Relaxed structures from a DFT study of these cases:
- W on Ga's site with added H near the interface of amorphous SiO2 on amorphous InGaZnO4
- W on Ga's site near the interface of amorphous SiO2 on amorphous InGaZnO4

They can include metastable forms and reference structures, such as a clean host or a free molecule. Learned potentials proposed many of the starting structures, and made any amorphous part.

A periodic cell (Ga19HIn20O150Si35WZn20, charge +4), relaxed in r2SCAN:
246
Lattice="11 0 0 0 11 0 0 0 26.3236" pbc="T T T"
O 6.892 4.516 0.012
Si 9.329 10.055 0.147
O 7.635 9.915 0.203
O 4.696 10.229 0.207
O 6.725 1.857 0.401
Zn 8.852 2.102 0.482
Zn 0.445 5.784 0.486
O 1.551 7.448 0.509
O 9.762 0.501 0.613
O 4.662 3.713 0.59
Ga 6.293 0.116 0.712
O 2.142 2.463 0.719
O 2.032 10.356 0.808
In 5.392 5.772 0.876
O 9.54 5.988 0.99
O 6.559 7.493 1.187
O 9.995 8.982 1.22
In 8.553 7.541 1.816
Ga 0.946 8.738 1.825
Zn 3.066 3.811 1.898
O 9.104 3.182 2.105
O 1.112 4.694 2.122
In 1.903 0.978 2.17
Zn 4.609 9.372 2.523
O 6.108 10.785 2.506
O 4.33 5.397 2.686
Ga 10.738 3.577 2.759
O 2.742 8.434 2.8
O 0.074 7.459 3.13
O 0.768 10.236 3.131
O 6.094 2.826 3.208
Zn 7.918 2.3 3.265
O 3.531 10.918 3.289
O 0.528 2.044 3.411
O 3.227 2.534 3.439
Zn 0.997 5.877 3.688
Zn 3.709 6.992 3.716
O 8.15 8.407 3.736
Ga 5.555 4.48 3.771
Zn 7.414 10.194 3.85
In 5.076 1.172 3.964
O 7.01 5.644 3.954
Ga 2.3 9.797 4.114
O 8.593 0.74 4.199
O 5.133 8.273 4.229
O 10.389 4.513 4.427
In 10.675 0.494 4.565
In 9.967 8.073 4.732
Zn 6.749 7.377 4.856
O 2.421 6.167 4.984
Ga 2.622 2.148 5.14
In 8.427 4.826 5.21
O 6.233 10.891 5.301
O 1.786 0.518 5.406
O 4.802 4.59 5.46
O 7.32 3.13 5.664
O 2.741 8.995 5.69
O 10.698 9.681 5.699
O 4.327 1.868 5.915
Zn 5.037 9.336 5.927
Zn 10.969 3.385 5.963
O 8.793 6.803 6.046
In 7.882 1.174 6.313
O 10.114 1.695 6.29
O 1.9 3.486 6.278
Ga 3.183 4.919 6.291
O 0.231 6.932 6.328
Ga 2.043 7.51 6.503
Ga 5.671 3.477 6.722
O 6.285 7.883 6.896
O 9.687 4.583 7.173
O 8.283 10.314 7.304
In 2.104 10.46 7.251
O 2.969 6.278 7.504
Zn 10.13 10.075 7.461
W 10.069 6.3 7.588
O 4.328 10.136 7.587
Ga 4.537 0.966 7.662
O 6.18 1.787 7.676
O 6.665 4.876 7.676
O 4.038 3.858 7.893
Ga 7.411 8.868 7.925
O 1.617 8.573 8.121
O 2.788 1.251 8.237
Zn 10.409 1.682 8.306
Zn 5.736 6.551 8.374
O 0.408 10.994 8.449
O 8.515 2.167 8.474
Ga 2.395 3.022 8.469
O 8.993 7.659 8.553
Ga 7.858 3.897 8.711
O 0.334 6.157 8.797
O 0.569 3.198 8.872
In 2.416 7.036 9.426
O 4.456 7.663 9.425
Ga 6.774 1.46 9.514
H 9.054 7.582 9.548
O 6.918 9.249 9.633
O 5.023 0.71 9.756
Zn 4.832 4.112 9.825
O 9.01 4.952 9.765
In 4.785 9.624 9.836
O 6.605 3.294 9.999
Zn 0.928 9.717 9.996
O 3.138 3.075 10.256
Ga 10.582 3.948 10.263
O 6.337 6.144 10.389
O 3.568 5.613 10.56
O 2.827 10.123 10.763
O 10.27 10.415 10.761
O 7.661 0.789 10.963
In 3.152 1.153 10.956
O 1.354 8.027 10.983
In 8.329 9.797 11.093
O 9.76 2.594 11.227
Ga 7.954 5.814 11.196
O 0.575 4.971 11.403
Ga 4.864 6.755 11.353
Zn 2.48 4.349 11.534
O 8.989 7.335 11.453
Ga 10.54 0.977 11.756
O 1.264 1.554 11.922
In 7.75 2.678 11.974
O 4.81 8.557 11.994
In 0.107 6.976 12.242
O 5.663 2.543 12.368
O 7.589 4.69 12.582
In 2.723 9.025 12.736
O 3.595 1.021 13.026
O 7.609 9.488 12.984
O 4.575 5.795 13.072
O 9.852 0.119 13.309
Zn 0.434 4.193 13.308
O 2.203 7.038 13.356
Si 5.07 1.534 13.538
O 2.387 4.396 13.464
O 5.924 0.148 13.644
Zn 8.492 7.853 13.574
O 10.373 8.468 13.55
Ga 5.746 9.211 13.566
O 10.27 5.682 13.688
O 1.294 10.268 13.761
In 5.882 4.225 13.946
Si 3.129 5.808 13.914
In 1.755 1.421 14.034
O 8.198 2.136 14.031
Zn 7.841 0.206 14.07
O 10.855 2.59 14.055
Si 10.723 9.947 14.075
O 6.546 7.668 14.316
O 4.047 9.246 14.497
O 5.043 2.515 14.79
Si 9.482 2.601 14.946
Si 9.748 5.579 15.228
O 8.603 6.74 15.382
O 9.162 4.098 15.464
O 3.447 5.787 15.488
O 6.403 5.262 15.56
Si 6.933 6.743 15.611
O 10.25 10.067 15.622
O 2.046 2.03 15.899
Si 4.016 9.721 16.089
O 9.729 1.597 16.18
O 0.013 5.813 16.166
O 5.362 10.597 16.256
O 2.705 10.585 16.429
O 7.847 10.87 16.364
Si 9.464 0.068 16.636
O 4.364 3.797 17.008
Si 3.57 5.182 17.015
O 6.568 7.476 16.986
Si 2.424 1.058 17.122
O 4.144 8.499 17.112
Si 6.463 0.233 17.239
O 6.263 1.827 17.359
O 2.066 4.992 17.586
Si 0.561 5.575 17.669
Si 4.925 2.594 17.911
Si 5.211 7.553 17.889
O 3.742 1.483 17.966
O 4.434 6.151 17.984
O 9.874 10.794 18.149
O 1.209 0.961 18.171
O 0.566 7.043 18.338
O 10.565 4.578 18.464
O 6.471 10.567 18.708
Si 10.876 0.743 19.038
O 10.027 2.103 19.257
O 5.734 8.124 19.312
O 5.334 3.16 19.375
Si 10.318 3.609 19.74
O 2.602 8.125 19.659
Si 1.151 7.411 19.788
Si 5.868 9.645 19.906
O 4.343 10.006 20.333
O 0.248 0.06 20.437
O 3.114 4.055 20.401
O 0.647 3.522 20.641
Si 4.695 3.906 20.645
O 1.319 6.047 20.629
O 0.16 8.429 20.555
O 9.105 4.169 20.685
O 5.252 5.418 20.867
Si 3.33 8.88 20.903
Si 1.762 4.573 21.086
Si 0.599 9.779 21.347
O 6.729 9.788 21.262
O 2.174 9.656 21.728
O 4.064 7.724 21.798
O 4.958 3.055 21.999
Si 5.006 6.443 22.091
Si 8.822 3.983 22.263
O 7.536 3.058 22.526
O 6.476 6.976 22.483
O 1.922 4.634 22.693
O 10.803 9.898 22.73
O 6.054 0.857 22.837
Si 6.721 10.386 22.789
O 8.912 8.055 22.912
Si 6.098 2.453 22.96
O 10.168 3.416 22.961
O 8.552 5.409 23.078
O 8.288 10.604 23.183
O 4.359 5.574 23.34
Si 7.864 6.89 23.253
Si 9.436 9.508 23.444
Si 2.925 5.01 23.88
O 5.999 9.434 23.871
O 5.773 2.884 24.507
Si 10.578 3.395 24.523
O 2.329 6.275 24.736
O 0.738 2.305 24.805
O 2.984 3.654 24.802
O 7.581 6.923 24.876
O 9.751 9.466 25.033
O 2.834 9.039 25.071
O 2.996 0.867 25.166
O 10.891 4.881 25.154
O 9.129 3.121 25.259
Si 2.246 2.324 25.409
In 8.71 5.221 25.584
In 6.16 8.418 25.593
Si 2.744 7.52 25.677
Si 3.123 10.412 25.909
Si 5.958 3.181 26.073
O 4.299 7.236 26.16

A periodic cell (Ga19HIn20O150Si35WZn20, charge +4), relaxed in r2SCAN:
246
Lattice="11 0 0 0 11 0 0 0 26.3236" pbc="T T T"
O 6.88 4.511 0.018
Si 9.321 10.034 0.145
O 7.626 9.902 0.195
O 4.687 10.229 0.189
O 6.723 1.848 0.404
Zn 8.855 2.071 0.414
Zn 0.437 5.802 0.455
O 1.545 7.456 0.494
O 9.76 0.481 0.606
O 4.654 3.696 0.592
Ga 6.283 0.102 0.702
O 2.116 2.451 0.717
O 2.025 10.351 0.809
In 5.372 5.764 0.876
O 9.531 5.988 0.978
O 6.521 7.498 1.184
O 9.977 8.97 1.228
In 8.515 7.53 1.788
Ga 0.952 8.74 1.811
Zn 3.061 3.799 1.888
O 9.11 3.19 2.021
O 1.13 4.701 2.074
In 1.901 0.974 2.179
Zn 4.625 9.354 2.54
O 6.106 10.766 2.497
Ga 10.747 3.579 2.667
O 4.322 5.381 2.689
O 2.764 8.426 2.792
Zn 7.913 2.275 3.138
O 0.12 7.451 3.103
O 0.763 10.222 3.135
O 6.094 2.808 3.21
O 3.532 10.914 3.287
O 0.496 2.052 3.395
O 3.204 2.524 3.433
Zn 1.045 5.872 3.655
Zn 3.726 6.985 3.723
O 8.137 8.38 3.72
Ga 5.552 4.463 3.771
Zn 7.434 10.183 3.83
O 7.004 5.628 3.915
In 5.085 1.153 3.973
O 8.574 0.765 4.14
Ga 2.306 9.787 4.099
O 10.414 4.535 4.328
O 5.137 8.262 4.254
In 10.644 0.49 4.559
In 9.979 8.069 4.665
Zn 6.755 7.345 4.863
O 2.437 6.159 4.99
Ga 2.629 2.116 5.142
In 8.457 4.769 5.119
O 6.266 10.877 5.287
O 1.734 0.514 5.396
O 4.812 4.571 5.468
O 7.319 3.167 5.685
Zn 0.018 3.344 5.739
O 2.732 9.023 5.69
O 10.48 9.723 5.689
O 4.303 1.807 5.9
Zn 5.073 9.349 5.947
O 8.867 6.63 5.954
O 10.087 1.766 6.245
In 7.867 1.2 6.268
O 1.896 3.474 6.271
Ga 3.192 4.908 6.295
O 0.279 7.115 6.298
Ga 2.112 7.533 6.525
Ga 5.707 3.531 6.771
O 6.365 7.918 6.879
O 9.885 4.64 7.261
In 2.083 10.482 7.255
O 2.942 6.252 7.522
Zn 10.064 9.924 7.538
O 8.23 10.53 7.494
W 10.116 6.559 7.569
O 4.324 10.151 7.58
Ga 4.527 0.986 7.682
O 6.17 1.824 7.651
O 6.667 4.929 7.725
O 4.02 3.842 7.884
H 10.524 4.119 7.892
Ga 7.453 8.95 7.917
O 2.752 1.267 8.226
O 9.203 8.016 8.218
O 1.676 8.598 8.154
Zn 10.337 1.621 8.262
Ga 2.336 3.035 8.433
Zn 5.815 6.619 8.443
O 0.356 10.979 8.418
O 8.514 2.261 8.496
O 0.449 3.297 8.797
Ga 7.829 3.962 8.797
O 0.335 6.245 8.789
O 4.457 7.662 9.425
Ga 6.816 1.448 9.468
In 2.432 7.03 9.455
O 6.9 9.146 9.639
O 5.023 0.723 9.719
Zn 4.789 4.082 9.827
In 4.79 9.627 9.836
O 9.002 4.966 9.855
O 6.559 3.275 10.005
Zn 0.934 9.694 9.993
O 3.045 3.078 10.225
Ga 10.538 3.925 10.356
O 6.365 6.167 10.434
O 3.594 5.597 10.577
O 2.833 10.123 10.758
O 10.277 10.355 10.782
O 7.665 0.726 10.918
In 3.143 1.156 10.955
O 1.366 8.011 11.013
In 8.339 9.682 11.07
O 9.738 2.535 11.245
Ga 7.967 5.838 11.272
O 0.574 4.959 11.431
Ga 4.881 6.746 11.387
Zn 2.474 4.356 11.548
O 8.956 7.332 11.673
Ga 10.529 0.92 11.766
O 1.246 1.531 11.914
In 7.716 2.62 11.964
O 4.806 8.553 12.007
In 0.089 6.981 12.274
O 5.637 2.516 12.355
O 7.579 4.633 12.593
In 2.724 9.012 12.746
O 3.579 1.023 13.027
O 7.606 9.498 12.988
O 4.594 5.794 13.097
O 9.871 0.101 13.343
Zn 0.471 4.203 13.376
O 2.214 7.023 13.372
Si 5.056 1.528 13.543
O 2.416 4.384 13.478
Zn 8.499 7.873 13.627
O 10.409 8.452 13.634
Ga 5.746 9.213 13.579
O 5.91 0.144 13.659
O 10.277 5.661 13.713
O 1.312 10.264 13.783
Si 3.146 5.804 13.933
In 1.74 1.41 14.034
O 8.195 2.115 14.029
In 5.908 4.214 13.959
Zn 7.843 0.19 14.057
O 10.854 2.588 14.072
Si 10.746 9.94 14.12
O 6.545 7.694 14.366
O 4.04 9.241 14.508
O 5.047 2.516 14.79
Si 9.472 2.592 14.95
Si 9.739 5.565 15.245
O 8.6 6.728 15.41
O 9.142 4.086 15.472
O 3.446 5.784 15.51
O 6.388 5.269 15.577
Si 6.93 6.744 15.641
O 10.278 10.08 15.666
O 2.054 2.012 15.9
Si 4.012 9.707 16.101
O 9.711 1.6 16.195
O 0.012 5.795 16.174
O 5.355 10.588 16.268
O 7.846 10.854 16.379
O 2.701 10.564 16.458
Si 9.459 0.071 16.657
O 4.363 3.787 17.02
Si 3.57 5.173 17.032
O 6.578 7.457 17.03
Si 2.42 1.045 17.131
O 4.15 8.481 17.119
Si 6.461 0.221 17.246
O 6.259 1.815 17.369
O 2.064 4.98 17.602
Si 0.562 5.57 17.675
Si 4.921 2.582 17.92
Si 5.209 7.54 17.911
O 3.736 1.475 17.979
O 4.429 6.139 18.009
O 1.198 0.965 18.175
O 9.858 10.801 18.175
O 0.572 7.04 18.341
O 10.555 4.583 18.468
O 6.464 10.556 18.717
Si 10.87 0.748 19.05
O 10.019 2.106 19.27
O 5.718 8.118 19.338
O 5.331 3.149 19.385
Si 10.307 3.615 19.741
O 2.602 8.135 19.664
Si 1.153 7.416 19.789
Si 5.865 9.641 19.918
O 0.251 0.068 20.45
O 3.108 4.052 20.402
O 4.346 10.008 20.361
O 0.637 3.532 20.64
Si 4.688 3.899 20.649
O 1.326 6.057 20.638
O 0.158 8.434 20.552
O 9.089 4.179 20.678
O 5.247 5.41 20.876
Si 3.326 8.881 20.915
Si 1.757 4.576 21.084
O 6.738 9.785 21.268
Si 0.595 9.781 21.351
O 2.168 9.653 21.742
O 4.049 7.716 21.809
O 4.944 3.05 22.006
Si 4.994 6.437 22.096
Si 8.808 3.985 22.253
O 7.527 3.055 22.519
O 6.462 6.975 22.491
O 1.914 4.623 22.693
O 10.793 9.893 22.733
O 6.051 0.854 22.841
Si 6.717 10.382 22.792
O 10.164 3.42 22.937
O 8.902 8.047 22.91
Si 6.091 2.449 22.959
O 8.536 5.404 23.081
O 8.28 10.595 23.206
O 4.35 5.567 23.347
Si 7.852 6.887 23.255
Si 9.43 9.497 23.448
Si 2.913 5.005 23.879
O 5.98 9.432 23.866
O 5.771 2.878 24.509
Si 10.569 3.398 24.497
O 2.308 6.274 24.725
O 0.723 2.305 24.793
O 2.968 3.654 24.811
O 7.571 6.922 24.881
O 9.752 9.441 25.036
O 10.874 4.879 25.142
O 2.826 9.04 25.061
O 2.979 0.865 25.161
O 9.111 3.119 25.218
Si 2.228 2.321 25.407
In 8.695 5.21 25.578
In 6.134 8.41 25.581
Si 2.734 7.519 25.66
Si 3.112 10.411 25.904
Si 5.951 3.173 26.074
O 4.285 7.223 26.141

A periodic cell (Ga19HIn20O150Si35WZn20, charge +4), relaxed in HSE06:
246
Lattice="11 0 0 0 11 0 0 0 26.3236" pbc="T T T"
Si 9.327 10.086 0.078
O 7.637 9.887 0.25
O 4.669 10.217 0.273
O 6.72 1.837 0.369
Zn 0.546 5.721 0.395
O 9.733 0.529 0.529
Zn 8.831 2.142 0.507
O 1.626 7.432 0.522
O 4.683 3.703 0.568
Ga 6.287 0.113 0.729
O 2.142 2.452 0.688
O 9.639 5.923 0.846
O 2.022 10.365 0.795
In 5.444 5.698 0.863
O 10.126 9.035 1.073
O 6.735 7.335 1.297
In 8.898 7.517 1.747
Ga 0.976 8.828 1.755
Zn 3.006 3.823 1.906
O 9.054 3.203 2.119
O 1.064 4.706 2.137
In 1.828 1.017 2.166
Zn 4.412 9.494 2.436
O 6.034 10.806 2.504
O 4.284 5.42 2.644
Ga 10.674 3.614 2.793
O 2.588 8.482 2.817
O 10.838 7.461 3.084
O 0.69 10.3 3.105
O 5.99 2.789 3.212
Zn 7.843 2.417 3.322
O 3.423 10.967 3.301
O 0.461 2.066 3.39
O 3.148 2.562 3.443
Zn 6.523 7.383 3.4
O 8.148 8.518 3.484
Zn 0.828 5.917 3.703
Zn 3.543 7.002 3.672
Ga 5.437 4.432 3.765
O 6.938 5.535 3.755
Zn 7.411 10.289 3.806
In 5.013 1.153 3.992
O 5.012 8.303 4.071
O 8.537 0.836 4.224
Ga 2.175 9.868 4.15
O 10.284 4.566 4.437
In 10.608 0.568 4.592
In 9.786 8.115 4.731
O 2.315 6.174 4.963
Ga 2.543 2.152 5.139
In 8.297 4.972 5.223
O 6.216 10.88 5.277
O 1.706 0.511 5.412
O 4.729 4.591 5.46
O 7.264 3.225 5.646
O 10.506 9.739 5.644
O 2.659 8.997 5.67
Zn 5.107 9.311 5.836
O 4.242 1.829 5.888
O 8.623 6.877 5.977
Zn 10.857 3.538 6.061
In 7.88 1.274 6.331
O 10.071 1.799 6.284
O 1.826 3.497 6.255
Ga 3.102 4.917 6.285
O 0.135 7.032 6.304
H 7.126 7.433 6.508
Ga 1.974 7.521 6.496
Ga 5.629 3.537 6.754
O 6.442 7.916 7.055
O 9.517 4.781 7.21
In 2.102 10.455 7.264
O 2.861 6.27 7.488
Zn 10.098 9.939 7.489
O 4.353 10.104 7.507
O 8.252 10.514 7.454
Ga 4.54 0.934 7.619
O 6.139 1.843 7.634
W 10.043 6.484 7.643
O 6.599 4.924 7.729
O 3.971 3.855 7.881
O 1.613 8.58 8.132
Ga 7.54 9.001 8.098
O 2.793 1.226 8.219
Zn 10.371 1.645 8.287
O 9.173 7.967 8.31
O 0.372 10.963 8.414
O 8.485 2.237 8.466
Ga 2.359 2.984 8.47
Zn 5.778 6.551 8.556
Ga 7.858 3.969 8.725
O 0.532 3.194 8.849
O 0.305 6.19 8.8
In 2.426 7.039 9.428
O 4.439 7.686 9.4
Ga 6.789 1.483 9.479
O 5.04 0.687 9.699
Zn 4.795 4.053 9.82
O 8.99 4.963 9.844
O 6.91 9.205 9.76
In 4.788 9.618 9.866
O 6.583 3.304 9.981
Zn 0.917 9.689 10.003
O 3.104 3.045 10.253
Ga 10.568 3.943 10.265
O 6.367 6.204 10.489
O 3.606 5.612 10.56
O 2.85 10.117 10.784
O 10.283 10.406 10.791
O 7.678 0.78 10.916
In 3.169 1.139 10.98
O 1.373 8 11.006
O 9.782 2.571 11.24
In 8.36 9.782 11.153
Ga 7.985 5.826 11.273
O 0.573 4.955 11.405
Ga 4.87 6.723 11.443
Zn 2.474 4.365 11.519
O 8.983 7.295 11.705
Ga 10.564 0.962 11.785
O 1.288 1.526 11.947
In 7.765 2.638 11.961
O 4.801 8.531 12.032
In 0.096 6.968 12.263
O 5.691 2.495 12.353
O 7.584 4.627 12.592
In 2.729 8.995 12.766
O 3.617 1.034 13.034
O 7.628 9.496 13.034
O 4.595 5.756 13.111
O 9.896 0.095 13.338
Zn 0.455 4.167 13.315
O 2.24 7.011 13.365
Si 5.098 1.523 13.538
O 2.407 4.374 13.455
Zn 8.53 7.855 13.63
O 10.442 8.454 13.622
Ga 5.76 9.198 13.596
O 5.926 0.13 13.678
O 10.321 5.653 13.725
O 1.336 10.259 13.799
Si 3.14 5.774 13.932
In 1.78 1.398 14.043
O 8.236 2.106 14.023
In 5.937 4.203 13.956
Zn 7.848 0.193 14.116
O 10.888 2.566 14.086
Si 10.765 9.938 14.118
O 6.561 7.679 14.376
O 4.057 9.242 14.519
O 5.096 2.512 14.779
Si 9.503 2.576 14.952
Si 9.767 5.548 15.244
O 8.622 6.705 15.398
O 9.174 4.07 15.468
O 3.435 5.748 15.507
O 6.411 5.254 15.568
Si 6.957 6.723 15.638
O 10.282 10.072 15.661
O 2.089 1.96 15.908
Si 4.036 9.681 16.115
O 9.727 1.587 16.201
O 0.019 5.78 16.195
O 5.378 10.559 16.299
O 7.864 10.853 16.4
O 2.727 10.522 16.501
Si 9.48 0.061 16.665
O 4.354 3.756 17.014
Si 3.575 5.148 17.026
O 6.614 7.422 17.035
Si 2.444 1.009 17.146
O 4.182 8.434 17.101
Si 6.478 0.204 17.27
O 6.265 1.794 17.389
O 2.075 4.977 17.614
Si 0.572 5.556 17.688
Si 4.924 2.563 17.921
Si 5.238 7.501 17.897
O 3.751 1.45 17.995
O 4.455 6.104 17.991
O 1.22 0.946 18.185
O 9.885 10.793 18.18
O 0.569 7.027 18.346
O 10.577 4.568 18.49
O 6.493 10.536 18.738
Si 10.896 0.736 19.057
O 10.053 2.094 19.285
O 5.733 8.089 19.321
O 5.324 3.148 19.377
O 2.606 8.099 19.662
Si 10.328 3.602 19.759
Si 1.149 7.403 19.789
Si 5.866 9.606 19.908
O 4.342 9.977 20.321
O 3.113 4.071 20.426
O 0.279 0.061 20.456
O 0.167 8.436 20.54
Si 4.692 3.892 20.643
O 1.306 6.053 20.648
O 0.647 3.533 20.674
O 9.096 4.153 20.685
O 5.276 5.391 20.869
Si 3.34 8.851 20.898
Si 1.761 4.587 21.105
O 6.695 9.718 21.282
Si 0.625 9.769 21.343
O 2.193 9.626 21.733
O 4.077 7.697 21.794
O 4.948 3.022 21.983
Si 5.017 6.418 22.083
Si 8.813 3.949 22.256
O 7.519 3.043 22.524
O 6.479 6.95 22.497
O 1.925 4.666 22.71
O 10.83 9.865 22.728
O 6.049 0.822 22.809
Si 6.732 10.361 22.781
Si 6.086 2.415 22.936
O 10.151 3.356 22.937
O 8.913 8.032 22.863
O 8.557 5.38 23.086
O 8.314 10.607 23.067
Si 7.877 6.873 23.237
O 4.378 5.544 23.328
Si 9.428 9.497 23.372
Si 2.957 4.979 23.883
O 6.089 9.443 23.941
O 5.748 2.824 24.48
Si 10.612 3.344 24.482
O 0.767 2.246 24.753
O 3.007 3.605 24.77
O 2.434 6.221 24.816
O 7.622 6.914 24.868
O 9.663 9.466 24.967
O 10.961 4.826 25.071
O 2.885 9.01 25.089
O 3.019 0.837 25.156
O 9.18 3.097 25.25
Si 2.26 2.291 25.383
In 8.744 5.169 25.503
In 6.264 8.378 25.637
Si 2.829 7.501 25.715
Si 3.129 10.398 25.911
Si 5.956 3.151 26.03
O 6.906 4.481 26.24
O 4.403 7.256 26.21

A periodic cell (Ga19HIn20O150Si35WZn20, charge +4), relaxed in HSE06:
246
Lattice="11 0 0 0 11 0 0 0 26.3236" pbc="T T T"
Si 9.322 10.08 0.089
O 7.632 9.88 0.261
O 4.669 10.217 0.277
O 6.711 1.831 0.376
Zn 0.54 5.725 0.391
O 9.725 0.524 0.539
Zn 8.821 2.136 0.505
O 1.622 7.436 0.526
O 4.678 3.702 0.573
Ga 6.282 0.108 0.743
O 2.137 2.452 0.693
O 9.635 5.92 0.848
O 2.019 10.371 0.805
In 5.438 5.697 0.869
O 10.123 9.031 1.087
O 6.73 7.328 1.317
Ga 0.988 8.846 1.744
In 8.891 7.51 1.757
Zn 3 3.82 1.908
O 9.026 3.2 2.12
O 1.047 4.698 2.134
In 1.833 1.025 2.184
Zn 4.425 9.474 2.472
O 6.039 10.787 2.519
O 4.273 5.415 2.651
Ga 10.649 3.609 2.784
O 2.588 8.476 2.821
O 10.825 7.442 3.098
O 0.687 10.292 3.118
O 5.969 2.762 3.21
Zn 7.825 2.383 3.315
O 3.428 10.959 3.311
O 0.437 2.065 3.382
O 3.128 2.554 3.444
Zn 6.513 7.358 3.423
O 8.149 8.491 3.513
Zn 0.824 5.902 3.692
Zn 3.536 7 3.702
Ga 5.419 4.408 3.762
O 6.93 5.507 3.773
Zn 7.415 10.266 3.821
In 5.023 1.12 4.023
O 5.009 8.289 4.093
O 8.539 0.815 4.221
Ga 2.179 9.861 4.156
O 10.254 4.563 4.436
In 10.61 0.571 4.603
In 9.817 8.143 4.729
O 2.278 6.173 4.975
Ga 2.55 2.154 5.149
In 8.275 4.899 5.227
O 6.236 10.86 5.307
O 1.705 0.519 5.414
O 4.707 4.581 5.452
O 7.235 3.168 5.632
O 2.578 8.982 5.682
O 10.479 9.751 5.681
O 4.252 1.837 5.898
Zn 5.234 9.221 5.94
Zn 10.862 3.528 6.047
O 8.529 6.885 5.952
In 7.87 1.237 6.341
O 10.059 1.801 6.285
O 1.82 3.501 6.251
Ga 3.094 4.923 6.297
H 7.645 7.273 6.271
O 0.045 7.013 6.35
Ga 1.912 7.507 6.503
Ga 5.605 3.512 6.743
O 6.434 7.945 7.044
O 9.501 4.786 7.168
In 2.095 10.443 7.267
O 2.831 6.278 7.492
Zn 10.09 9.93 7.537
O 4.316 10.103 7.521
O 8.257 10.511 7.508
Ga 4.528 0.925 7.639
O 6.13 1.828 7.649
O 6.597 4.907 7.683
W 10.043 6.439 7.75
O 3.959 3.865 7.875
O 1.557 8.567 8.14
Ga 7.479 8.994 8.089
O 2.78 1.233 8.213
Zn 10.364 1.65 8.289
O 9.138 7.912 8.34
O 0.375 10.973 8.423
O 8.481 2.248 8.469
Ga 2.353 2.988 8.478
Zn 5.807 6.632 8.456
Ga 7.836 3.973 8.71
O 0.525 3.202 8.846
O 0.332 6.145 8.857
In 2.428 7.064 9.434
O 4.435 7.696 9.434
Ga 6.778 1.497 9.487
O 5.027 0.702 9.716
Zn 4.792 4.098 9.8
O 9.005 5.019 9.768
O 6.905 9.234 9.778
In 4.787 9.634 9.886
O 6.576 3.326 9.976
Zn 0.914 9.715 10.024
O 3.106 3.059 10.251
Ga 10.568 3.961 10.259
O 6.364 6.215 10.423
O 3.591 5.621 10.551
O 2.839 10.137 10.797
O 10.277 10.442 10.794
O 7.67 0.81 10.927
In 3.167 1.159 10.992
O 1.365 8.018 11.012
In 8.356 9.814 11.149
O 9.772 2.604 11.236
Ga 7.975 5.862 11.23
O 0.563 4.968 11.411
Ga 4.871 6.757 11.383
Zn 2.469 4.376 11.515
O 8.982 7.312 11.693
Ga 10.559 0.996 11.791
O 1.283 1.557 11.953
In 7.758 2.666 11.963
O 4.803 8.556 12.029
In 0.093 6.985 12.27
O 5.684 2.524 12.354
O 7.581 4.664 12.555
In 2.728 9.012 12.771
O 3.614 1.062 13.044
O 7.626 9.522 13.032
O 4.594 5.791 13.082
O 9.893 0.123 13.342
Zn 0.458 4.187 13.321
O 2.41 4.397 13.449
O 2.233 7.033 13.371
Si 5.096 1.552 13.545
Zn 8.522 7.873 13.619
O 10.431 8.479 13.616
Ga 5.759 9.222 13.593
O 5.924 0.158 13.682
O 10.322 5.673 13.73
O 1.331 10.28 13.799
In 5.925 4.241 13.931
Si 3.147 5.798 13.919
O 8.234 2.134 14.021
Zn 7.846 0.219 14.113
In 1.776 1.417 14.051
O 10.885 2.588 14.091
Si 10.76 9.96 14.116
O 6.562 7.705 14.374
O 4.057 9.264 14.519
O 5.098 2.549 14.779
Si 9.499 2.599 14.955
Si 9.764 5.571 15.248
O 8.621 6.73 15.397
O 9.171 4.092 15.472
O 3.451 5.761 15.494
O 6.415 5.274 15.55
Si 6.956 6.744 15.632
O 10.28 10.093 15.66
O 2.081 1.978 15.918
Si 4.035 9.699 16.116
O 9.719 1.607 16.202
O 0.013 5.804 16.201
O 5.377 10.575 16.303
O 7.862 10.868 16.405
O 2.726 10.541 16.501
Si 9.477 0.08 16.666
O 4.357 3.772 17.017
Si 3.578 5.163 17.017
O 6.609 7.436 17.032
O 4.177 8.452 17.101
Si 2.442 1.025 17.152
Si 6.476 0.218 17.275
O 6.266 1.809 17.394
O 2.076 4.992 17.6
Si 0.573 5.569 17.689
Si 4.924 2.579 17.924
Si 5.234 7.517 17.894
O 3.751 1.466 17.998
O 4.452 6.12 17.987
O 1.222 0.955 18.196
O 9.884 10.808 18.18
O 0.572 7.037 18.354
O 10.582 4.578 18.493
O 6.49 10.55 18.744
Si 10.894 0.745 19.062
O 10.051 2.104 19.288
O 5.729 8.102 19.32
O 5.325 3.16 19.381
O 2.606 8.111 19.672
Si 10.326 3.612 19.762
Si 1.152 7.412 19.797
Si 5.865 9.616 19.913
O 4.342 9.988 20.332
O 3.11 4.073 20.43
O 0.27 0.067 20.462
O 0.167 8.442 20.55
Si 4.689 3.899 20.648
O 0.644 3.542 20.679
O 9.094 4.163 20.688
O 1.311 6.061 20.656
O 5.266 5.401 20.876
Si 3.339 8.863 20.907
Si 1.759 4.592 21.11
O 6.697 9.722 21.286
Si 0.621 9.777 21.351
O 2.19 9.639 21.74
O 4.074 7.709 21.805
O 4.946 3.029 21.988
Si 5.012 6.426 22.091
Si 8.809 3.953 22.258
O 7.516 3.047 22.526
O 6.476 6.954 22.503
O 1.923 4.669 22.715
O 10.826 9.87 22.736
O 6.047 0.826 22.809
Si 6.729 10.364 22.786
Si 6.083 2.418 22.939
O 10.147 3.358 22.939
O 8.91 8.034 22.873
O 8.553 5.383 23.094
O 8.31 10.609 23.079
Si 7.872 6.876 23.245
O 4.374 5.551 23.336
Si 9.425 9.499 23.381
Si 2.954 4.981 23.889
O 6.084 9.446 23.945
O 5.747 2.822 24.485
Si 10.609 3.345 24.484
O 0.764 2.248 24.756
O 3.003 3.607 24.776
O 2.429 6.222 24.824
O 7.615 6.916 24.876
O 9.662 9.464 24.977
O 10.956 4.827 25.071
O 2.882 9.013 25.099
O 3.016 0.838 25.163
O 9.177 3.095 25.253
Si 2.256 2.292 25.388
In 8.737 5.167 25.505
In 6.257 8.381 25.642
Si 2.828 7.503 25.72
Si 3.13 10.401 25.92
Si 5.951 3.148 26.036
O 6.902 4.478 26.246
O 4.402 7.256 26.213
